Relaxed point defects in Sc2BeS4 (Pnma)

Each is one defect in a periodic cell, named by the atoms that it adds and removes. Nearby atoms may have rearranged, and its site needn't be the most stable one. Unless it was free, the lattice is the bulk crystal's, which may come from another functional.

Be in place of one S atom (Be17S63Sc32, charge -1, atomic moments summing to 0.6 μB), loosely relaxed in r2SCAN:
112
Lattice="0 -7.3674 -11.7348 0 7.3674 -11.7348 12.6595 -7.3674 0" pbc="T T T"
Be 11.54 -5.53 -21.109
Sc 6.317 -3.646 -20.529
Be 1.127 -1.832 -19.978
S 11.81 -9.202 -19.17
S 5.205 -5.524 -19.135
S 2.092 -3.528 -19.109
S 2.11 -0.142 -19.106
S 8.401 -7.535 -19.026
S 11.528 -5.528 -19.02
S 8.4 -3.521 -19.024
S 5.474 -1.74 -18.992
Be 7.441 -1.808 -18.167
Sc 9.354 -5.529 -17.627
Sc 3.312 -1.828 -17.592
Sc 0.012 0.001 -17.615
Be 5.218 -5.526 -17.051
S 7.186 -5.526 -16.225
S 4.244 -3.833 -16.19
S 1.129 -1.844 -16.202
S 10.576 -7.216 -16.109
S 10.573 -3.837 -16.109
S 7.457 -1.827 -16.082
S 4.229 0.134 -16.124
S 0.864 1.841 -16.059
Be 11.555 -5.526 -15.243
Sc 9.633 -9.22 -14.698
Sc 6.331 -7.378 -14.678
Sc 3.023 -5.526 -14.673
Sc 6.331 -3.672 -14.679
Sc 9.632 -1.834 -14.695
Sc 6.323 0.013 -14.655
Sc 3.046 1.842 -14.645
Be 1.113 -1.844 -14.114
S 11.8 -9.216 -13.298
S 2.083 -7.516 -13.257
S 5.193 -5.524 -13.282
S 2.085 -3.539 -13.255
S 11.799 -1.841 -13.297
S 11.516 -12.897 -13.153
S 8.433 -10.895 -13.155
S 8.43 -7.52 -13.189
S 11.55 -5.526 -13.157
S 8.428 -3.534 -13.188
S 2.081 -0.16 -13.236
S 5.2 1.84 -13.235
S 2.079 3.84 -13.234
S 5.487 -9.199 -13.104
S 5.485 -1.854 -13.105
S 8.425 -0.167 -13.148
Be 7.461 -9.205 -12.297
Be 7.454 -1.857 -12.284
Sc 9.369 -5.527 -11.78
Sc 12.652 -11.061 -11.739
Sc 3.31 -9.198 -11.729
Sc 3.309 -1.854 -11.727
Sc 0.001 -0.013 -11.739
Sc 9.341 1.835 -11.747
Sc 0.002 3.693 -11.736
Be 5.201 -5.523 -11.193
Be 5.216 1.84 -11.153
S 7.202 -5.517 -10.454
S 4.251 -7.23 -10.345
S 4.249 -3.824 -10.331
S 1.132 -1.853 -10.329
S 4.234 0.147 -10.3
S 7.179 1.839 -10.326
S 4.235 3.535 -10.302
S 1.135 5.534 -10.328
S 10.564 -11.208 -10.23
S 7.473 -9.201 -10.221
S 10.571 -7.215 -10.24
S 0.837 -5.529 -10.211
S 10.57 -3.841 -10.237
S 7.453 -1.886 -10.204
S 10.564 0.145 -10.229
S 0.854 1.84 -10.184
Be 11.54 -5.529 -9.365
Sc 6.354 -7.279 -8.868
Sc 3.055 -5.528 -8.853
Sc 9.619 -9.2 -8.825
Sc 6.32 -3.808 -8.804
Sc 9.61 -1.861 -8.825
Sc 6.316 -0.045 -8.795
Sc 3.023 1.841 -8.781
Be 1.124 -1.854 -8.244
S 11.808 -9.218 -7.434
S 2.105 -3.54 -7.373
S 2.087 -0.155 -7.374
S 8.442 -7.514 -7.302
S 11.523 -5.527 -7.281
S 8.432 -3.543 -7.29
Be 5.148 -5.585 -7.21
S 5.471 -1.922 -7.247
Be 7.438 -1.872 -6.427
Sc 12.648 -7.374 -5.879
Sc 9.319 -5.53 -5.9
Sc 0.012 -3.687 -5.882
Sc 12.649 -3.68 -5.881
Sc 3.307 -1.854 -5.859
Be 5.197 -5.507 -5.134
S 1.126 -1.842 -4.466
S 4.243 0.152 -4.453
S 10.562 -7.214 -4.373
S 7.209 -5.524 -4.423
S 4.224 -3.8 -4.372
S 10.563 -3.842 -4.373
S 7.457 -1.858 -4.343
S 0.847 1.84 -4.329
Be 11.534 -5.527 -3.504
Sc 6.324 -3.699 -2.915
Be 1.112 -1.844 -2.38
Sc 12.653 -7.365 -0.004

Be in place of one Sc atom (Be17S64Sc31, charge -1), relaxed in r2SCAN:
112
Lattice="0 -7.3674 -11.7348 0 7.3674 -11.7348 12.6595 -7.3674 0" pbc="T T T"
Be 11.583 -5.534 -21.126
Sc 6.331 -3.693 -20.537
Be 1.145 -1.861 -19.991
S 11.834 -9.189 -19.162
S 5.204 -5.527 -19.124
S 2.092 -3.547 -19.101
S 2.13 -0.173 -19.124
S 8.42 -7.527 -19.022
S 11.538 -5.52 -19.014
S 8.419 -3.533 -19.036
S 5.488 -1.841 -18.993
Be 7.454 -1.85 -18.156
Sc 9.372 -5.513 -17.622
Sc 0.002 -3.666 -17.601
Sc 3.326 -1.888 -17.565
Sc 0.003 0.03 -17.6
Be 5.218 -5.547 -17.034
S 7.19 -5.528 -16.212
S 4.253 -3.85 -16.163
S 1.135 -1.824 -16.204
S 4.231 0.129 -16.17
S 10.587 -7.21 -16.101
S 10.589 -3.829 -16.112
S 7.466 -1.849 -16.073
S 0.86 1.855 -16.055
Be 11.552 -5.509 -15.231
Sc 9.643 -9.21 -14.67
Sc 6.317 -7.368 -14.673
Sc 9.664 -1.849 -14.689
Sc 6.335 0 -14.679
Sc 3.025 -5.539 -14.634
Sc 6.335 -3.687 -14.646
Sc 3.018 1.83 -14.645
Be 1.115 -1.843 -14.107
S 11.807 -9.225 -13.281
S 11.805 -1.822 -13.266
S 5.204 1.844 -13.268
S 8.407 -10.907 -13.18
S 2.092 -7.516 -13.218
S 8.417 -7.523 -13.164
S 5.199 -5.539 -13.24
S 2.086 -3.532 -13.25
S 8.425 -3.524 -13.159
S 2.094 -0.157 -13.24
S 8.419 -0.154 -13.176
S 2.093 3.846 -13.237
S 11.523 -12.883 -13.139
S 5.473 -9.21 -13.113
S 11.532 -5.526 -13.144
S 5.484 -1.825 -13.135
Be 7.448 -9.218 -12.304
Be 7.44 -1.835 -12.293
Sc 9.357 -5.527 -11.75
Sc 9.354 1.835 -11.756
Sc 3.304 -9.203 -11.703
Sc 0.01 -7.309 -11.674
Sc 0.035 -3.725 -11.673
Sc 3.325 -1.9 -11.683
Sc 0.014 -0.022 -11.742
Sc 0 3.696 -11.743
Be 5.216 1.839 -11.179
Be 5.175 -5.47 -11.137
S 7.18 -5.521 -10.352
S 7.182 1.837 -10.35
S 4.263 -3.782 -10.339
S 1.131 -1.826 -10.316
S 4.246 0.157 -10.307
S 4.247 3.531 -10.307
S 1.14 5.521 -10.326
S 10.555 -11.21 -10.232
S 7.477 -9.224 -10.216
S 4.226 -7.207 -10.233
S 10.572 -7.21 -10.232
S 0.857 -5.526 -10.174
S 10.575 -3.837 -10.231
S 7.465 -1.84 -10.204
S 10.546 0.147 -10.224
S 0.853 1.846 -10.193
Be 11.55 -5.525 -9.361
Sc 6.231 -3.673 -8.852
Sc 9.668 -9.228 -8.828
Sc 6.414 -7.378 -8.817
Sc 9.627 -1.852 -8.807
Sc 6.328 -0.007 -8.794
Sc 3.023 1.832 -8.79
Be 3.566 -6.548 -8.413
Be 1.131 -1.84 -8.213
S 11.795 -9.177 -7.412
S 5.106 -5.599 -7.438
S 2.083 -3.493 -7.373
S 2.071 -0.107 -7.361
S 8.443 -7.532 -7.289
S 11.528 -5.508 -7.273
S 8.379 -3.543 -7.314
S 5.467 -1.841 -7.24
Be 7.434 -1.85 -6.428
Sc 12.654 -7.352 -5.851
Sc 9.344 -5.496 -5.893
Sc 0.07 -3.658 -5.92
Sc 3.242 -1.884 -5.895
Be 5.171 -5.559 -5.342
S 7.154 -5.529 -4.524
S 4.228 -3.859 -4.453
S 10.557 -7.191 -4.36
S 10.567 -3.821 -4.371
S 1.113 -1.817 -4.44
S 4.236 0.144 -4.437
S 7.462 -1.838 -4.339
S 0.846 1.861 -4.306
Be 11.534 -5.51 -3.482
Sc 6.313 -3.682 -2.957
Be 1.107 -1.825 -2.361

Sc in place of one S atom (Be16S63Sc33, charge +1, atomic moments summing to 1.4 μB), relaxed in r2SCAN:
112
Lattice="0 -7.3674 -11.7348 0 7.3674 -11.7348 12.6595 -7.3674 0" pbc="T T T"
Be 11.546 -5.519 -21.091
Sc 6.324 -3.679 -20.519
Be 1.119 -1.845 -19.974
S 11.809 -9.211 -19.153
S 5.21 -5.533 -19.133
S 2.109 -3.523 -19.103
S 2.095 -0.153 -19.101
S 8.422 -7.538 -19.043
S 11.535 -5.518 -19.008
S 8.431 -3.516 -19.046
S 5.474 -1.853 -18.954
Be 7.461 -1.843 -18.155
Sc 9.361 -5.527 -17.641
Sc 0.021 -3.683 -17.61
Sc 12.648 -3.673 -17.579
Sc 3.307 -1.835 -17.564
Sc 0.002 0.001 -17.601
Be 5.208 -5.507 -17.05
S 7.189 -5.5 -16.236
S 1.13 -1.84 -16.191
S 4.244 0.161 -16.163
S 10.568 -7.206 -16.101
S 4.243 -3.835 -16.15
S 10.557 -3.844 -16.093
S 7.476 -1.836 -16.071
S 0.861 1.846 -16.053
Be 11.555 -5.522 -15.232
Sc 9.684 -9.231 -14.75
Sc 6.345 -7.381 -14.799
Sc 6.344 -3.66 -14.677
Sc 9.648 -1.848 -14.671
Sc 6.33 -0.006 -14.657
Sc 3.018 -5.52 -14.633
Sc 3.027 1.854 -14.647
Be 1.113 -1.839 -14.108
S 11.8 -9.209 -13.292
S 11.817 -1.836 -13.287
S 5.217 1.861 -13.265
S 8.486 -10.987 -13.245
S 2.113 -7.516 -13.233
S 8.46 -7.537 -13.184
S 5.237 -5.508 -13.178
S 11.548 -5.526 -13.15
S 2.099 -3.521 -13.23
S 8.408 -3.549 -13.155
S 8.423 -0.165 -13.155
S 2.072 -0.132 -13.249
S 2.097 3.84 -13.233
S 11.544 -12.898 -13.133
S 5.53 -9.194 -13.097
S 5.469 -1.844 -13.11
Be 7.601 -9.421 -12.345
Be 7.442 -1.851 -12.299
Sc 9.415 -5.5 -11.762
Sc 3.304 -9.203 -11.702
Sc 0.015 -7.371 -11.73
Sc 12.647 -7.361 -11.734
Sc 0 -3.671 -11.732
Sc 3.282 -1.786 -11.735
Sc 9.379 1.795 -11.727
Sc 0.007 3.69 -11.733
Sc 6.465 -7.204 -11.645
Be 5.228 1.858 -11.178
Be 4.971 -5.302 -11.047
S 4.234 -7.186 -10.289
S 1.116 -1.822 -10.326
S 4.249 0.173 -10.316
S 7.195 1.852 -10.348
S 4.256 3.549 -10.304
S 1.131 5.521 -10.319
S 10.563 -11.203 -10.232
S 7.468 -9.167 -10.236
S 10.558 -7.205 -10.216
S 0.858 -5.515 -10.179
S 10.565 -3.835 -10.213
S 4.154 -3.71 -10.188
S 7.47 -1.887 -10.222
S 10.591 0.141 -10.215
S 0.854 1.845 -10.178
Be 11.548 -5.522 -9.351
Sc 9.678 -9.198 -8.809
Sc 6.325 -3.699 -8.83
Sc 9.643 -1.855 -8.819
Sc 6.336 -0.017 -8.818
Sc 3.026 1.85 -8.786
Sc 2.964 -5.491 -8.713
Sc 6.316 -7.326 -8.649
Be 1.111 -1.817 -8.245
S 11.809 -9.198 -7.411
S 5.185 -5.479 -7.371
S 2.072 -3.513 -7.358
S 2.095 -0.142 -7.373
S 8.448 -7.513 -7.29
S 11.541 -5.526 -7.268
S 8.415 -3.579 -7.337
S 5.474 -1.871 -7.277
Be 7.445 -1.873 -6.468
Sc 9.377 -5.53 -5.881
Sc 3.312 -1.828 -5.861
Sc 0.009 0.007 -5.855
Be 5.214 -5.518 -5.291
S 7.193 -5.539 -4.493
S 1.145 -1.834 -4.456
S 10.577 -7.218 -4.351
S 4.246 -3.82 -4.431
S 10.589 -3.846 -4.37
S 7.482 -1.864 -4.383
S 4.231 0.168 -4.447
S 0.868 1.846 -4.302
Be 11.559 -5.537 -3.481
Sc 6.345 -3.704 -2.982
Be 1.128 -1.839 -2.371

Sc in place of one S atom (Be16S63Sc33, charge +3, atomic moments summing to 1.1 μB), loosely relaxed in r2SCAN:
112
Lattice="0 -7.3674 -11.7348 0 7.3674 -11.7348 12.6595 -7.3674 0" pbc="T T T"
Be 11.56 -5.544 -21.09
Sc 6.299 -3.701 -20.505
Be 1.124 -1.862 -19.99
S 11.816 -9.216 -19.173
S 2.124 -0.164 -19.154
S 5.174 -5.515 -19.129
S 2.097 -3.533 -19.107
S 8.413 -3.547 -19.062
S 8.416 -7.514 -19.036
S 11.535 -5.523 -19.01
S 5.481 -1.836 -18.969
Be 7.465 -1.89 -18.146
Sc 9.356 -5.536 -17.639
Sc 12.603 -3.68 -17.561
Sc 3.291 -1.861 -17.57
Sc 0.001 -0.005 -17.624
Be 5.186 -5.5 -17.048
S 7.17 -5.518 -16.249
S 1.122 -1.84 -16.206
S 4.241 0.121 -16.176
S 10.559 -7.229 -16.104
S 10.538 -3.853 -16.085
S 4.224 -3.841 -16.135
S 7.461 -1.851 -16.068
S 0.837 1.834 -16.069
Be 11.532 -5.54 -15.241
Sc 6.319 -7.386 -14.818
Sc 9.683 -9.254 -14.733
Sc 6.346 -3.674 -14.704
Sc 9.639 -1.845 -14.67
Sc 3.017 1.786 -14.698
Sc 2.933 -5.505 -14.649
Sc 6.323 -0.021 -14.643
Be 1.098 -1.842 -14.12
S 8.467 -11.019 -13.253
S 11.789 -9.216 -13.281
S 11.797 -1.832 -13.268
S 2.05 -0.142 -13.251
S 5.185 1.836 -13.277
S 1.99 3.751 -13.298
S 2.149 -7.567 -13.208
S 5.176 -5.542 -13.194
S 8.393 -3.551 -13.151
S 2.087 -3.519 -13.23
S 11.549 -12.915 -13.123
S 5.467 -9.281 -13.116
S 8.348 -7.56 -13.111
S 11.515 -5.535 -13.15
S 5.466 -1.88 -13.1
S 8.407 -0.177 -13.147
Be 7.571 -9.502 -12.308
Be 7.434 -1.849 -12.27
Sc 9.422 -5.481 -11.764
Sc 3.194 5.274 -11.833
Sc 12.655 -11.053 -11.738
Sc 0.032 -7.38 -11.737
Sc 6.23 -7.372 -11.667
Sc 12.642 -7.374 -11.722
Sc 12.601 -3.692 -11.709
Sc 3.267 -1.771 -11.73
Sc 9.378 1.77 -11.72
Be 5.403 -4.806 -11.317
Be 5.218 1.836 -11.188
S 7.181 1.871 -10.357
S 7.136 -5.43 -10.326
S 1.108 -1.834 -10.323
S 4.235 0.169 -10.307
S 4.237 3.522 -10.304
S 1.17 5.508 -10.343
S 10.573 -11.23 -10.235
S 7.442 -9.194 -10.223
S 10.53 -7.214 -10.231
S 0.888 -5.533 -10.19
S 10.543 -3.843 -10.21
S 4.162 -3.742 -10.208
S 7.431 -1.849 -10.181
S 10.608 0.122 -10.218
S 0.822 1.839 -10.177
Be 11.524 -5.541 -9.343
Sc 9.697 -9.25 -8.82
Sc 9.625 -1.831 -8.799
Sc 6.329 0.034 -8.814
Sc 2.989 1.83 -8.78
Sc 2.899 -5.408 -8.655
Sc 6.276 -3.581 -8.668
Sc 6.429 -7.35 -8.589
Be 1.089 -1.798 -8.247
S 11.8 -9.204 -7.408
S 5.139 -5.534 -7.411
S 2.076 -0.146 -7.356
S 8.499 -7.566 -7.252
S 11.513 -5.525 -7.264
S 2.056 -3.492 -7.336
S 8.396 -3.538 -7.283
S 5.46 -1.769 -7.195
Be 7.454 -1.824 -6.424
Sc 12.64 -7.362 -5.859
Sc 0.01 3.688 -5.891
Sc 9.371 -5.514 -5.849
Sc 3.281 -1.81 -5.806
Be 5.181 -5.551 -5.313
S 7.162 -5.575 -4.518
S 4.229 -3.845 -4.446
S 10.591 -3.84 -4.357
S 1.107 -1.833 -4.447
S 4.198 0.185 -4.424
S 10.562 -7.212 -4.337
S 7.473 -1.872 -4.346
S 0.841 1.843 -4.31
Be 11.542 -5.541 -3.465
Sc 6.338 -3.765 -3.005
Be 1.085 -1.842 -2.376

Sc in place of one S atom (Be16S63Sc33, charge +5), loosely relaxed in r2SCAN:
112
Lattice="0 -7.3674 -11.7348 0 7.3674 -11.7348 12.6595 -7.3674 0" pbc="T T T"
Be 11.553 -5.555 -21.087
Sc 6.276 -3.695 -20.505
Be 1.131 -1.866 -20.003
S 11.824 -9.22 -19.188
S 2.135 -0.166 -19.162
S 5.168 -5.497 -19.134
S 8.409 -3.558 -19.093
S 2.116 -3.523 -19.114
S 8.411 -7.521 -19.035
S 11.542 -5.517 -19.01
S 5.514 -1.79 -18.968
Be 7.49 -1.933 -18.121
Sc 9.373 -5.541 -17.661
Sc 3.286 -1.858 -17.559
Sc 0.001 -0.013 -17.629
Sc 12.58 -3.677 -17.531
Be 5.163 -5.467 -17.06
S 7.163 -5.5 -16.273
S 1.123 -1.844 -16.208
S 4.248 0.112 -16.173
S 10.552 -7.235 -16.112
S 10.515 -3.861 -16.074
S 4.216 -3.834 -16.112
S 7.46 -1.86 -16.052
S 0.827 1.828 -16.072
Be 11.524 -5.548 -15.243
Sc 6.33 -7.419 -15.013
Sc 9.736 -9.281 -14.764
Sc 6.348 -3.662 -14.709
Sc 9.645 -1.846 -14.653
Sc 3.008 1.761 -14.711
Sc 2.886 -5.492 -14.636
Sc 6.312 -0.039 -14.623
Be 1.103 -1.839 -14.121
S 8.48 -11.021 -13.254
S 11.791 -9.215 -13.277
S 5.178 1.845 -13.274
S 1.919 3.704 -13.339
S 2.172 -7.597 -13.196
S 8.354 -7.532 -13.167
S 5.178 -5.589 -13.181
S 11.516 -5.539 -13.15
S 2.092 -3.515 -13.22
S 11.785 -1.83 -13.248
S 2.051 -0.146 -13.242
S 11.553 -12.917 -13.116
S 5.496 -9.201 -13.109
S 8.376 -3.567 -13.135
S 5.461 -1.924 -13.071
S 8.393 -0.187 -13.137
Be 7.562 -9.539 -12.316
Be 7.436 -1.854 -12.252
Sc 3.138 5.16 -11.91
Sc 6.403 -7.302 -11.813
Sc 9.469 -5.445 -11.76
Sc 12.657 -11.058 -11.737
Sc 0.034 -7.38 -11.73
Sc 12.644 -7.372 -11.719
Sc 12.577 -3.696 -11.694
Sc 3.254 -1.762 -11.706
Sc 9.382 1.743 -11.721
Be 5.475 -4.636 -11.403
Be 5.218 1.842 -11.185
S 7.181 1.895 -10.354
S 1.194 5.495 -10.361
S 7.085 -5.47 -10.322
S 1.099 -1.834 -10.316
S 4.236 0.178 -10.302
S 4.232 3.54 -10.315
S 10.561 -11.236 -10.241
S 7.343 -9.083 -10.227
S 10.507 -7.22 -10.239
S 0.887 -5.532 -10.181
S 4.144 -3.781 -10.219
S 10.533 -3.844 -10.191
S 7.417 -1.865 -10.167
S 10.608 0.112 -10.213
S 0.811 1.839 -10.17
Be 11.516 -5.553 -9.336
Sc 9.751 -9.277 -8.83
Sc 9.623 -1.83 -8.788
Sc 6.326 0.046 -8.817
Sc 2.976 1.83 -8.783
Sc 2.824 -5.376 -8.598
Sc 6.232 -3.548 -8.642
Sc 6.591 -7.296 -8.402
Be 1.08 -1.764 -8.246
S 11.793 -9.198 -7.399
S 5.123 -5.543 -7.423
S 11.509 -5.528 -7.261
S 8.373 -3.562 -7.297
S 2.036 -3.458 -7.316
S 2.073 -0.133 -7.344
S 8.591 -7.611 -7.172
S 5.445 -1.749 -7.181
Be 7.451 -1.837 -6.444
Sc 12.632 -7.354 -5.851
Sc 0.027 3.689 -5.914
Sc 9.393 -5.494 -5.829
Sc 3.266 -1.804 -5.784
Be 5.177 -5.557 -5.308
S 7.161 -5.604 -4.517
S 4.239 -3.846 -4.438
S 10.614 -3.845 -4.357
S 7.5 -1.923 -4.363
S 1.093 -1.824 -4.438
S 4.177 0.209 -4.428
S 10.559 -7.213 -4.317
S 0.84 1.845 -4.312
Be 11.55 -5.554 -3.452
Sc 6.35 -3.802 -3.01
Be 1.057 -1.841 -2.377

Sc in place of one S atom (Be16S63Sc33, charge -1), loosely relaxed in r2SCAN:
112
Lattice="0 -7.3674 -11.7348 0 7.3674 -11.7348 12.6595 -7.3674 0" pbc="T T T"
Be 11.552 -5.511 -21.099
Sc 6.346 -3.655 -20.529
Be 1.11 -1.846 -19.967
S 11.806 -9.219 -19.139
S 5.219 -5.534 -19.132
S 2.1 -3.522 -19.097
S 2.088 -0.157 -19.096
S 8.426 -7.535 -19.047
S 11.537 -5.523 -19.012
S 8.435 -3.524 -19.03
S 5.475 -1.858 -18.948
Be 7.462 -1.842 -18.157
Sc 12.658 -7.369 -17.599
Sc 9.357 -5.519 -17.633
Sc 0.02 -3.694 -17.593
Sc 3.309 -1.838 -17.563
Be 5.218 -5.519 -17.05
S 7.196 -5.508 -16.24
S 4.248 -3.838 -16.16
S 1.126 -1.84 -16.185
S 4.242 0.165 -16.169
S 10.575 -7.2 -16.094
S 10.576 -3.839 -16.093
S 7.467 -1.845 -16.066
S 0.868 1.849 -16.073
Be 11.571 -5.519 -15.234
Sc 6.341 -7.369 -14.75
Sc 9.642 -9.206 -14.722
Sc 6.335 -3.7 -14.675
Sc 9.643 -1.849 -14.671
Sc 6.33 -0.007 -14.659
Sc 3.052 -5.53 -14.635
Sc 3.029 1.863 -14.644
Be 1.106 -1.847 -14.1
S 11.802 -9.206 -13.28
S 11.819 -1.836 -13.277
S 2.08 -0.137 -13.252
S 5.218 1.851 -13.269
S 2.093 3.834 -13.253
S 8.472 -10.981 -13.232
S 2.11 -7.519 -13.241
S 5.219 -5.511 -13.176
S 11.553 -5.523 -13.153
S 8.413 -3.551 -13.156
S 2.098 -3.52 -13.226
S 8.421 -0.167 -13.157
S 11.553 -12.901 -13.135
S 5.521 -9.214 -13.101
S 8.449 -7.532 -13.148
S 5.473 -1.85 -13.117
Be 7.578 -9.397 -12.354
Be 7.442 -1.857 -12.301
Sc 9.419 -5.507 -11.751
Sc 3.306 -9.21 -11.707
Sc 0.033 -7.366 -11.727
Sc 12.655 -7.356 -11.735
Sc 0 -3.674 -11.732
Sc 3.285 -1.797 -11.736
Sc 9.385 1.807 -11.728
Sc 0.038 3.696 -11.725
Sc 6.406 -7.248 -11.645
Be 5.232 1.862 -11.179
Be 4.956 -5.321 -11.058
S 7.2 1.852 -10.358
S 4.203 -7.167 -10.285
S 1.117 -1.821 -10.328
S 4.253 0.174 -10.317
S 4.251 3.541 -10.303
S 1.125 5.532 -10.307
S 10.566 -11.2 -10.234
S 7.442 -9.165 -10.231
S 10.585 -7.203 -10.219
S 0.863 -5.511 -10.18
S 10.575 -3.84 -10.221
S 4.167 -3.709 -10.199
S 7.469 -1.886 -10.222
S 10.597 0.143 -10.218
S 0.874 1.847 -10.179
Be 11.568 -5.523 -9.357
Sc 9.606 -9.181 -8.812
Sc 6.341 -3.734 -8.842
Sc 9.643 -1.855 -8.823
Sc 6.34 0.003 -8.821
Sc 3.05 1.86 -8.781
Sc 6.323 -7.344 -8.668
Sc 2.984 -5.501 -8.712
Be 1.093 -1.815 -8.244
S 11.795 -9.196 -7.413
S 5.195 -5.488 -7.372
S 2.067 -3.505 -7.364
S 2.083 -0.139 -7.381
S 8.445 -7.504 -7.268
S 11.547 -5.525 -7.271
S 8.421 -3.57 -7.335
S 5.478 -1.879 -7.297
Be 7.44 -1.871 -6.473
Sc 12.648 -11.035 -5.864
Sc 9.377 -5.513 -5.87
Sc 3.312 -1.818 -5.864
Sc 0.005 0.004 -5.862
Be 5.22 -5.513 -5.298
S 7.191 -5.537 -4.489
S 1.134 -1.837 -4.459
S 4.235 0.159 -4.461
S 4.244 -3.82 -4.438
S 10.597 -3.836 -4.359
S 7.466 -1.845 -4.396
S 10.58 -7.213 -4.345
S 0.873 1.837 -4.309
Be 11.569 -5.529 -3.484
Sc 6.339 -3.682 -2.98
Be 1.124 -1.842 -2.373

Sc in place of one S atom (Be16S63Sc33, charge -3), loosely relaxed in r2SCAN:
112
Lattice="0 -7.3674 -11.7348 0 7.3674 -11.7348 12.6595 -7.3674 0" pbc="T T T"
Be 11.517 -5.529 -21.095
Sc 6.329 -3.657 -20.531
Be 1.09 -1.857 -19.956
S 11.781 -9.228 -19.134
S 5.244 -5.527 -19.111
S 2.078 -3.532 -19.096
S 2.056 -0.166 -19.081
S 8.414 -7.559 -19.023
S 11.506 -5.53 -19.009
S 8.411 -3.497 -19.025
S 5.451 -1.79 -19.021
Be 7.413 -1.794 -18.184
Sc 12.634 -7.385 -17.602
Sc 9.328 -5.526 -17.626
Sc 12.634 -3.673 -17.602
Sc 3.312 -1.859 -17.565
Be 5.225 -5.528 -17.019
S 7.191 -5.531 -16.197
S 4.237 -3.829 -16.194
S 1.113 -1.843 -16.183
S 4.256 0.147 -16.159
S 10.57 -7.191 -16.077
S 10.571 -3.864 -16.079
S 7.436 -1.848 -16.094
S 0.916 1.838 -16.139
Be 11.632 -5.527 -15.299
Sc 3.086 -5.522 -14.654
Sc 9.561 -1.907 -14.651
Sc 3.057 1.842 -14.651
Sc 9.556 -9.148 -14.648
Sc 6.309 -7.359 -14.634
Sc 6.311 -3.701 -14.635
Sc 6.346 -0.022 -14.649
Be 1.097 -1.864 -14.097
S 11.799 -9.186 -13.271
S 11.798 -1.872 -13.267
S 2.155 -0.189 -13.275
S 2.15 3.867 -13.273
S 2.065 -7.511 -13.232
S 5.093 -5.53 -13.168
S 11.891 -5.531 -13.247
S 2.063 -3.544 -13.232
S 5.221 1.842 -13.246
S 11.506 -12.895 -13.137
S 8.423 -10.868 -13.127
S 5.466 -9.207 -13.092
S 8.398 -7.415 -13.061
S 8.403 -3.637 -13.066
S 5.467 -1.85 -13.093
S 8.426 -0.186 -13.127
Be 7.413 -9.217 -12.288
Be 7.417 -1.837 -12.291
Sc 9.877 -5.53 -11.89
Sc 7.172 -5.522 -11.847
Sc 12.639 -11.041 -11.745
Sc 3.27 -9.212 -11.716
Sc 3.272 -1.849 -11.715
Sc 0.113 -0.009 -11.722
Sc 12.638 -0.014 -11.746
Sc 9.346 1.843 -11.723
Sc 0.109 3.682 -11.72
Be 5.219 1.84 -11.159
Be 4.855 -5.529 -10.954
S 1.131 -1.869 -10.3
S 4.249 0.147 -10.3
S 7.184 1.84 -10.339
S 4.249 3.532 -10.301
S 1.128 5.548 -10.302
S 10.554 -11.198 -10.215
S 7.433 -9.132 -10.215
S 4.114 -7.271 -10.216
S 10.691 -7.248 -10.211
S 0.823 -5.529 -10.175
S 4.115 -3.786 -10.215
S 10.689 -3.813 -10.21
S 7.432 -1.924 -10.217
S 10.549 0.141 -10.214
S 0.93 1.838 -10.151
Be 11.62 -5.53 -9.353
Sc 9.61 -9.164 -8.828
Sc 6.297 -7.258 -8.842
Sc 6.296 -3.798 -8.837
Sc 9.611 -1.897 -8.827
Sc 6.329 -0.027 -8.795
Sc 3.07 1.844 -8.754
Sc 2.949 -5.529 -8.714
Be 1.092 -1.831 -8.219
S 11.782 -9.196 -7.399
S 5.166 -5.53 -7.355
S 2.082 -0.155 -7.362
S 8.399 -7.47 -7.324
S 11.534 -5.527 -7.262
S 8.398 -3.585 -7.324
S 2.056 -3.523 -7.345
S 5.453 -1.897 -7.286
Be 7.415 -1.894 -6.448
Sc 12.652 -7.355 -5.837
Sc 9.365 -5.526 -5.842
Sc 12.65 -3.7 -5.835
Sc 3.313 -1.831 -5.83
Be 5.228 -5.528 -5.273
S 7.193 -5.528 -4.457
S 4.233 0.143 -4.457
S 4.258 -3.834 -4.423
S 1.114 -1.844 -4.447
S 7.436 -1.836 -4.359
S 10.556 -7.234 -4.335
S 10.557 -3.82 -4.335
S 0.85 1.84 -4.294
Be 11.535 -5.526 -3.49
Sc 6.349 -3.663 -2.916
Be 1.095 -1.824 -2.36
